Relaxed point defects in EuB2O4 (P21/c)

Each is one defect in a periodic cell, named by the atoms that it adds and removes. Nearby atoms may have rearranged, and its site needn't be the most stable one. Unless it was free, the lattice is the bulk crystal's, which may come from another functional.

One B vacancy (B39Eu20O80, net moment 137 μB), relaxed in r2SCAN:
139
Lattice="9.1595 0 4.6287 0 11.3527 0 -17.6294 0 4.6371" pbc="T T T"
O -1.792 11.254 0.645
B -1.771 3.075 0.909
O -2.294 4.438 0.944
Eu -1.029 6.752 0.961
O 1.372 10.286 1.242
B -4.382 8.722 1.391
O -3.862 10.113 1.361
Eu -4.872 1.163 1.509
O 0.92 5.275 1.53
B 1.066 8.823 1.459
Eu 0.542 1.274 1.557
O -4.364 5.547 1.671
O -3.302 7.826 1.875
O 2.218 8.207 1.952
B -3.183 4.712 2.065
B 2.149 4.751 2.1
O -6.736 2.725 2.338
O -1.383 2.702 2.315
O 4.003 2.691 2.322
O -5.549 8.607 2.286
O -0.167 8.694 2.319
B -9.111 6.638 2.543
B -3.728 6.631 2.527
O 1.762 3.424 2.73
O -3.606 3.514 2.738
O -8.97 3.508 2.762
O -7.926 5.794 2.929
O -2.547 5.78 2.941
O 2.965 5.548 3.015
Eu 3.232 10.087 3.037
Eu -7.402 10.137 3.112
Eu -2.044 10.19 3.07
B -7.902 2.606 3.244
B -2.538 2.608 3.229
B 2.826 2.58 3.233
O -8.42 1.226 3.283
O -3.072 1.232 3.265
O 2.333 1.181 3.296
Eu -0.198 4.591 3.7
O -9.978 6.911 3.697
O -4.591 6.902 3.678
B 0.099 8.211 3.731
B -10.525 8.271 3.747
B -5.154 8.256 3.686
B 5.616 8.264 3.744
Eu 5.046 4.513 3.832
Eu -5.658 4.564 3.783
O 0.346 6.853 3.81
O 6.197 6.916 3.753
Eu -11.028 4.567 3.863
O -10.497 0.112 4.024
O -5.152 0.135 3.99
O 0.236 0.085 4.014
O 5.551 0.131 3.996
O -14.861 9.288 4.141
O -9.45 9.187 4.222
O -4.114 9.205 4.166
O 6.631 9.228 4.205
O 1.226 9.133 4.262
B -9.303 0.949 4.411
B 1.437 0.911 4.412
B -14.656 1.004 4.357
B -3.95 0.96 4.393
B 6.745 0.962 4.39
O 8.555 2.948 4.632
O -12.829 2.969 4.639
O -7.51 2.983 4.65
O -2.144 2.989 4.624
O -6.314 8.348 4.612
O 4.419 8.362 4.609
O 3.208 2.958 4.656
O -16.99 8.344 4.65
O -11.677 8.368 4.664
O -1.089 8.553 4.653
B -15.298 10.472 4.811
B 0.844 10.348 4.904
B -9.861 10.38 4.898
B -4.524 10.387 4.85
B 6.181 10.403 4.869
O -15.067 2.189 5.038
Eu 2.365 6.885 4.962
O -9.723 2.142 5.083
O 1.01 2.101 5.087
O -4.357 2.151 5.071
O 6.325 2.163 5.051
O -14.069 11.265 5.235
O -8.666 11.22 5.28
O -3.331 11.22 5.256
O 2.056 11.175 5.283
Eu -8.183 6.824 5.428
Eu -2.779 6.843 5.392
B -3.308 3.098 5.528
B 2.031 3.069 5.545
O -3.876 4.45 5.537
B -14.008 3.109 5.55
B -8.677 3.076 5.559
O -14.526 4.446 5.555
O -9.222 4.438 5.584
O 1.453 4.422 5.558
Eu -13.788 6.853 5.722
B -5.928 8.733 6.019
O -10.734 10.107 6.028
O -5.416 10.116 5.972
Eu -6.407 1.188 6.141
B -11.27 8.724 6.053
B -0.628 8.794 6.05
O -0.032 10.146 6.059
Eu -11.786 1.16 6.158
Eu -1.044 1.195 6.153
O -0.615 5.532 6.345
O -5.917 5.581 6.33
O -11.257 5.565 6.375
O -10.189 7.824 6.542
O -4.843 7.849 6.508
O 0.419 7.831 6.487
B -10.08 4.715 6.736
B -4.727 4.735 6.69
B 0.589 4.709 6.7
O -2.904 2.752 6.942
O -7.096 8.599 6.921
O -8.285 2.703 6.964
O -12.413 8.61 6.972
O -1.772 8.668 6.985
B -10.595 6.636 7.247
B -5.236 6.655 7.207
O -10.506 3.513 7.389
O -5.128 3.538 7.376
O -4.056 5.801 7.54
O -9.402 5.778 7.6
Eu -8.949 10.154 7.802
Eu -3.636 10.153 7.751
O -10.001 1.221 7.893
O -4.589 1.255 7.872
B -9.456 2.588 7.867
B -4.064 2.625 7.853
O -6.087 6.937 8.349
B -6.695 8.278 8.359
O -6.696 0.216 8.538
Eu -7.168 4.484 8.542
